Relaxed point defects in Ag2In2GeS6 (Cc)

Each is one defect in a periodic cell, named by the atoms that it adds and removes. Nearby atoms may have rearranged, and its site needn't be the most stable one. Unless it was free, the lattice is the bulk crystal's, which may come from another functional.

In in place of one S atom (Ag12Ge6In13S35, charge -3), loosely relaxed in r2SCAN:
66
Lattice="4.1211 0 -11.6035 -12.3392 0 -0.0079 -6.1696 10.8844 -0.0039" pbc="T T T"
In -3.961 0.46 -11.567
Ag -2.103 4.144 -11.554
Ag -8.304 7.893 -11.526
S -5.989 1.844 -11.062
S 0.157 5.442 -10.958
S -5.985 9.133 -10.948
S 2.294 1.953 -10.252
S -3.8 5.709 -10.304
S -10.052 9.224 -10.213
Ag -6.313 5.245 -9.954
Ag -0.234 1.599 -9.73
Ag -12.59 8.976 -9.731
Ge -5.903 1.692 -8.863
Ge -12.036 5.296 -8.768
Ge -5.859 8.976 -8.756
S -3.737 1.695 -8.381
S -7.144 0.051 -8.139
In -9.156 2.797 -8.071
S -9.936 5.253 -8.121
In -3.006 6.677 -8.12
S -6.986 7.195 -8.111
S -3.751 9.078 -8.133
S -6.788 3.57 -8.05
S -0.91 3.604 -8.04
In -9.278 10.144 -8.013
S -12.912 7.153 -7.914
S -6.835 10.745 -7.861
S -3.922 5.471 -6.172
Ag -3.981 2.661 -5.983
S -10.18 9.184 -5.987
S -9.976 1.887 -5.905
Ag -10.374 6.7 -5.882
In 0.169 3.072 -5.787
In -6.032 6.771 -5.822
Ag -3.973 10.21 -5.674
In -6.12 0.217 -5.552
S -1.78 1.654 -5.178
S -8.068 5.491 -5.171
S -14.056 9.05 -5.184
S -12.089 5.256 -4.519
S -5.88 8.875 -4.48
In -6.033 2.941 -4.331
Ag -2.303 5.676 -4.243
Ag -8.47 9.441 -4.149
Ag -8.375 1.774 -3.725
Ge -1.775 1.861 -2.967
Ge -7.984 5.585 -2.956
Ge -14.036 9.108 -3.001
In -5.179 0.826 -2.543
S -11.98 1.943 -2.395
S -2.865 3.683 -2.33
In -11.376 4.394 -2.296
S -5.878 5.544 -2.287
S -9.08 7.38 -2.326
In -5.069 7.971 -2.288
S -15.032 7.252 -2.234
S -12.022 9.134 -2.164
S -15.352 10.73 -2.185
S -2.618 0.065 -2.043
S -8.976 3.829 -2.042
S -12.222 5.379 -0.165
S -5.947 8.986 -0.178
Ag -12.396 0.647 -0.07
S -5.952 1.665 -0.088
In -8.135 7.8 -0.051
In -14.346 4.049 -0.017

In in place of one S atom (Ag12Ge6In13S35, charge +2, atomic moments summing to 0.7 μB), loosely relaxed in r2SCAN:
66
Lattice="4.1211 0 -11.6035 -12.3392 0 -0.0079 -6.1696 10.8844 -0.0039" pbc="T T T"
Ag -1.905 4.315 -11.588
Ag 1.26 0.258 -11.403
In -4.062 0.6 -11.393
In -7.871 0.749 -11.439
S -5.941 8.945 -10.951
S 0.262 5.62 -10.946
S 2.399 2.141 -10.317
S -3.711 5.616 -10.244
S -9.959 9.254 -10.247
Ag -6.271 5.42 -9.933
Ag -12.454 8.799 -9.788
Ag -0.364 1.767 -9.675
Ge -5.591 1.526 -9.209
Ge -11.936 5.365 -8.759
Ge -5.771 8.937 -8.724
S -7.1 0.044 -8.413
S -6.563 3.425 -8.424
S -9.81 5.284 -8.183
S -3.663 9.006 -8.158
S -0.864 3.675 -8.076
In -2.91 6.6 -8.078
S -7.008 7.233 -8.075
In -8.95 2.89 -8.048
In -9.078 9.972 -8.025
S -6.722 10.767 -7.919
S -12.841 7.165 -7.831
S -3.981 1.361 -7.63
In -12.06 10.699 -6.076
S -9.995 1.884 -6.043
S -3.843 5.599 -6.006
S -10.128 9.028 -5.997
In 0.222 3.189 -5.861
Ag -10.143 6.521 -5.805
In -6.03 6.769 -5.805
Ag -4.086 10.215 -5.793
Ag -3.954 3.136 -5.647
S -7.926 5.291 -5.172
S -14.077 9.366 -5.199
S -1.707 1.8 -5.144
S -5.87 1.809 -4.497
S -11.997 5.268 -4.492
S -5.898 8.916 -4.514
Ag -8.422 9.244 -4.159
Ag -2.155 5.802 -4.107
Ag -8.392 2.115 -4.05
Ge -1.707 2.019 -2.964
Ge -7.843 5.536 -2.977
Ge -14.031 9.364 -2.995
In -5.03 7.985 -2.384
S -2.745 0.164 -2.298
In -5.222 0.803 -2.343
S -2.856 3.77 -2.323
In -11.176 4.436 -2.311
S -5.743 5.568 -2.316
S -9.013 7.304 -2.338
S -11.935 9.251 -2.334
S -11.946 1.943 -2.226
S -14.954 7.484 -2.225
S -9.039 0.182 -2.131
S -8.809 3.749 -2.062
S -5.977 1.794 -0.158
S -12.072 5.479 -0.249
S -5.917 8.99 -0.221
In -14.246 4.311 -0.079
In -8.048 7.622 -0.057
Ag -12.487 7.976 -0.117

In in place of one S atom (Ag12Ge6In13S35, charge -2, atomic moments summing to 0.5 μB), loosely relaxed in r2SCAN:
66
Lattice="4.1211 0 -11.6035 -12.3392 0 -0.0079 -6.1696 10.8844 -0.0039" pbc="T T T"
In -3.975 0.449 -11.557
Ag -2.095 4.142 -11.54
Ag -8.278 7.883 -11.55
S -5.997 1.836 -11.065
S 0.168 5.447 -10.953
S -5.974 9.126 -10.958
S 2.297 1.958 -10.253
S -3.803 5.695 -10.287
S -10.051 9.196 -10.238
Ag -6.315 5.222 -9.943
Ag -0.212 1.558 -9.736
Ag -12.589 8.962 -9.737
Ge -5.914 1.679 -8.867
Ge -12.035 5.314 -8.762
Ge -5.859 8.976 -8.766
S -3.746 1.683 -8.387
S -7.11 0.021 -8.126
In -9.172 2.853 -8.087
S -9.926 5.298 -8.141
In -3.013 6.679 -8.117
S -6.977 7.192 -8.116
S -3.75 9.075 -8.148
In -9.256 10.128 -8.058
S -6.79 3.557 -8.037
S -0.871 3.587 -8.05
S -12.925 7.152 -7.896
S -6.828 10.739 -7.852
Ag -3.988 2.755 -6.076
S -3.918 5.519 -6.13
S -10.056 1.875 -5.972
S -10.137 9.155 -6.015
Ag -10.336 6.667 -5.865
In 0.131 3.118 -5.788
In -6.053 6.787 -5.817
Ag -3.994 10.182 -5.693
In -5.965 0.12 -5.595
S -1.818 1.713 -5.161
S -8.062 5.465 -5.164
S -14.056 9.125 -5.193
S -12.075 5.259 -4.498
S -5.9 8.889 -4.473
In -5.994 2.86 -4.28
Ag -2.279 5.713 -4.219
Ag -8.472 9.431 -4.138
Ag -8.566 1.892 -3.775
Ge -7.977 5.611 -2.956
Ge -14.041 9.126 -3.013
Ge -1.776 1.878 -2.945
In -5.205 0.773 -2.447
S -11.979 1.902 -2.374
S -2.847 3.709 -2.331
In -11.382 4.344 -2.283
S -5.88 5.536 -2.267
S -9.093 7.387 -2.324
In -5.09 7.959 -2.294
S -15.046 7.286 -2.226
S -12.02 9.106 -2.183
S -15.306 10.784 -2.214
S -2.662 0.084 -2.064
S -8.957 3.844 -2.036
S -12.213 5.357 -0.17
S -5.949 8.979 -0.185
In -8.133 7.778 -0.05
Ag -12.386 0.623 -0.018
S -5.963 1.657 -0.041
In -14.347 4.051 -0.009

In in place of one Ag atom (Ag11Ge6In13S36, charge +2), loosely relaxed in r2SCAN:
66
Lattice="4.1211 0 -11.6035 -12.3392 0 -0.0079 -6.1696 10.8844 -0.0039" pbc="T T T"
Ag -2.067 4.263 -11.576
Ag -8.21 7.9 -11.597
S -6.063 1.754 -10.978
S 0.175 5.503 -10.978
S -5.986 9.181 -10.977
S 2.362 1.977 -10.337
S -3.832 5.658 -10.281
S -10.018 9.224 -10.263
Ag -0.253 1.518 -9.868
Ag -6.349 5.252 -9.824
Ag -12.514 8.821 -9.759
Ge -12.025 5.321 -8.789
Ge -5.867 8.976 -8.775
Ge -5.889 1.669 -8.73
S -3.758 1.732 -8.238
S -9.901 5.351 -8.205
S -3.747 9.01 -8.184
In -9.19 2.95 -8.056
S -0.796 3.527 -8.15
In -3.054 6.591 -8.083
S -7.034 7.229 -8.12
In -9.214 10.183 -8.087
S -13.238 10.829 -8.086
S -6.782 3.525 -7.936
S -12.964 7.112 -7.884
S -6.801 10.782 -7.893
S -10.079 1.869 -6.014
S -3.94 5.524 -6.018
S -10.099 9.124 -6.013
Ag -4.094 2.974 -5.855
In 0.106 3.14 -5.847
Ag -10.273 6.574 -5.819
In -6.096 6.782 -5.829
Ag -4.103 10.212 -5.824
In -12.246 10.374 -5.788
S -1.855 1.74 -5.195
S -8.03 5.373 -5.169
S -14.212 8.994 -5.176
S -5.865 1.614 -4.476
S -12.083 5.225 -4.476
S -5.927 8.912 -4.489
Ag -8.399 2.058 -4.071
Ag -2.281 5.728 -4.076
Ag -8.466 9.302 -4.049
Ge -1.815 1.941 -3.017
Ge -7.919 5.552 -2.975
Ge -14.097 9.176 -2.984
In -5.097 7.983 -2.352
S -9.092 0.049 -2.312
In -5.132 0.679 -2.278
S -12.026 1.88 -2.333
S -2.94 3.696 -2.341
In -11.221 4.407 -2.291
S -5.835 5.585 -2.277
S -9.12 7.288 -2.316
S -11.99 9.144 -2.346
S -2.665 0.125 -2.071
S -8.849 3.722 -2.111
S -15.047 7.377 -2.097
S -6.01 1.743 -0.205
S -12.136 5.361 -0.192
S -5.995 9.102 -0.164
In -12.402 0.716 -0.131
In -14.323 4.187 -0.083
In -8.111 0.4 -0.033
In -8.224 7.725 -0.024

In in place of one Ag atom (Ag11Ge6In13S36, charge +1, atomic moments summing to 0.7 μB), relaxed in r2SCAN:
66
Lattice="4.1211 0 -11.6035 -12.3392 0 -0.0079 -6.1696 10.8844 -0.0039" pbc="T T T"
Ag -2.072 4.272 -11.601
Ag -8.198 7.929 -11.593
S -5.974 1.877 -10.986
S 0.141 5.549 -10.963
S -5.933 9.141 -10.995
S -3.86 5.581 -10.254
S -10.007 9.254 -10.273
S 2.254 2.13 -10.239
Ag -0.279 1.59 -9.835
Ag -6.389 5.211 -9.827
Ag -12.512 8.8 -9.798
Ge -5.876 1.7 -8.764
Ge -12.049 5.353 -8.773
Ge -5.854 8.97 -8.792
S -3.756 1.74 -8.194
S -9.927 5.427 -8.182
S -3.75 8.994 -8.154
S -0.848 3.59 -8.101
In -3.063 6.567 -8.093
S -7.032 7.227 -8.133
In -9.212 10.195 -8.092
S -13.198 10.828 -8.133
In -9.227 3.02 -8.041
S -6.799 3.519 -7.903
S -12.991 7.143 -7.87
S -6.795 10.781 -7.919
S -10.098 1.896 -6.005
S -3.947 5.509 -6.022
S -10.09 9.161 -6.005
Ag -4.108 2.973 -5.833
In 0.094 3.166 -5.812
Ag -10.288 6.621 -5.809
In -6.1 6.768 -5.846
Ag -4.121 10.229 -5.804
In -12.249 10.407 -5.82
S -1.862 1.759 -5.184
S -8.055 5.373 -5.204
S -14.21 9.028 -5.18
S -5.888 1.628 -4.474
S -12.077 5.276 -4.483
S -5.902 8.855 -4.47
Ag -8.423 2.043 -4.062
Ag -2.275 5.711 -4.107
Ag -8.434 9.297 -4.041
Ge -1.772 1.952 -2.999
Ge -7.921 5.511 -3.008
Ge -14.084 9.175 -2.984
S -11.983 1.926 -2.37
S -5.811 5.422 -2.393
In -5.078 7.821 -2.361
S -11.973 9.147 -2.353
S -9.086 0.032 -2.298
In -5.109 0.684 -2.293
S -2.915 3.7 -2.322
In -11.262 4.407 -2.294
S -9.083 7.263 -2.326
S -2.658 0.127 -2.093
S -8.88 3.717 -2.123
S -14.994 7.34 -2.126
S -5.988 1.743 -0.217
S -12.151 5.394 -0.195
S -5.935 8.806 -0.207
In -8.117 0.453 -0.025
In -12.433 0.618 -0.05
In -14.349 4.225 -0.045
In -8.181 7.645 -0.023

In in place of one Ge atom (Ag12Ge5In13S36, charge -1), loosely relaxed in r2SCAN:
66
Lattice="4.1211 0 -11.6035 -12.3392 0 -0.0079 -6.1696 10.8844 -0.0039" pbc="T T T"
Ag -2.067 4.245 -11.599
In -4.008 7.733 -11.603
Ag -8.23 7.922 -11.575
Ag -8.165 0.632 -11.55
S -5.955 1.95 -11.191
S 0.18 5.48 -10.984
S -5.96 9.13 -10.976
S -3.869 5.609 -10.282
S -10.006 9.292 -10.271
S 2.36 2.015 -10.242
Ag -0.194 1.568 -9.866
Ag -6.427 5.165 -9.88
Ag -12.543 8.926 -9.815
In -5.843 1.79 -8.791
Ge -12.039 5.345 -8.79
Ge -5.847 8.964 -8.776
S -3.527 1.757 -8.193
S -9.942 5.407 -8.175
S -3.742 8.953 -8.161
In -9.198 2.986 -8.061
S -0.84 3.588 -8.116
In -3.066 6.53 -8.099
S -7.044 7.242 -8.12
In -9.189 10.241 -8.084
S -13.325 10.784 -8.076
S -13.003 7.142 -7.941
S -6.745 10.777 -7.907
S -6.884 3.725 -7.797
S -10.115 1.89 -6.006
S -3.949 5.488 -6.014
S -10.095 9.137 -6.028
Ag -4.175 2.932 -5.893
In -12.293 10.349 -5.893
In 0.066 3.135 -5.819
Ag -10.309 6.601 -5.814
In -6.099 6.767 -5.845
Ag -4.066 10.222 -5.808
S -1.9 1.764 -5.177
S -8.058 5.414 -5.163
S -14.204 8.921 -5.162
S -5.925 1.565 -4.509
S -12.085 5.236 -4.473
S -5.894 8.869 -4.484
Ag -2.286 5.684 -4.058
Ag -8.435 9.313 -4.077
Ag -8.445 2.039 -4.048
Ge -1.767 1.92 -2.985
Ge -7.934 5.575 -2.977
Ge -14.089 9.132 -2.976
S -12.005 1.871 -2.365
S -11.978 9.098 -2.356
S -9.053 0.01 -2.329
In -5.124 0.643 -2.333
S -2.914 3.671 -2.297
In -11.284 4.278 -2.296
S -5.826 5.518 -2.347
S -9.073 7.325 -2.288
In -5.112 7.936 -2.298
S -2.699 0.1 -2.124
S -8.858 3.754 -2.127
S -15.043 7.335 -2.09
S -5.952 1.714 -0.244
S -12.172 5.378 -0.24
S -5.975 8.983 -0.205
In -8.151 0.52 -0.015
In -14.313 4.097 -0.01
